Relaxed point defects in AgPd4 (R-3m)

Each is one defect in a periodic cell, named by the atoms that it adds and removes. Nearby atoms may have rearranged, and its site needn't be the most stable one. Unless it was free, the lattice is the bulk crystal's, which may come from another functional.

One interstitial C atom (Ag12CPd48, net moment 9.1 μB), relaxed in r2SCAN with the lattice free:
61
Lattice="-0.0008 -9.6634 -0.006 8.3692 -4.831 0.006 1.4073 0.8125 11.488" pbc="T T T"
Ag 4.185 -7.249 0.009
Pd 8.382 -12.888 2.32
Pd 4.188 -10.466 2.338
Pd 6.979 -10.485 2.331
Pd 5.593 -8.06 2.329
Pd 8.368 -8.061 2.326
Pd 2.806 -8.045 2.331
Pd 1.4 -5.638 2.338
Pd 4.186 -5.624 2.329
Pd 6.979 -5.636 2.288
Pd 2.78 -3.211 2.331
Pd 5.573 -3.221 2.326
Pd 1.4 -0.795 2.32
Pd 5.576 -11.273 4.602
Pd 8.385 -11.275 4.604
Pd 4.197 -8.862 4.604
Pd 6.982 -8.91 4.597
Pd 1.445 -8.831 4.588
Pd 5.555 -6.458 4.578
Pd 8.407 -6.46 4.577
Pd 2.794 -6.432 4.604
Pd 1.396 -4.033 4.602
Pd 4.145 -3.996 4.597
Pd 6.979 -3.987 4.577
Pd 2.798 -1.598 4.604
C 6.982 -5.634 5.741
Pd 6.98 -12.022 6.879
Pd 2.799 -9.669 6.866
Pd 5.577 -9.656 6.871
Pd 8.387 -9.659 6.873
Pd 4.149 -7.27 6.882
Pd 6.984 -7.281 6.904
Pd 1.396 -7.239 6.866
Pd 2.796 -4.839 6.871
Pd 5.556 -4.809 6.904
Pd 8.408 -4.81 6.903
Pd 1.449 -2.442 6.879
Pd 4.199 -2.405 6.873
Pd 8.37 -12.872 9.147
Pd 4.193 -10.463 9.132
Pd 6.983 -10.447 9.145
Pd 2.787 -8.056 9.138
Pd 1.406 -5.635 9.132
Pd 2.815 -3.226 9.145
Pd 1.408 -0.813 9.147
Pd 5.58 -8.044 9.155
Pd 8.391 -8.048 9.155
Pd 4.194 -5.643 9.155
Pd 6.985 -5.633 9.193
Pd 5.596 -3.207 9.155
Ag 5.589 -11.261 11.479
Ag 8.382 -11.267 11.479
Ag 1.408 -8.852 11.46
Ag 4.197 -8.85 11.479
Ag 6.988 -8.853 11.484
Ag 2.804 -6.438 11.479
Ag 8.387 -6.443 11.485
Ag 1.412 -4.027 11.479
Ag 4.198 -4.019 11.484
Ag 6.984 -4.013 11.485
Ag 2.804 -1.606 11.479
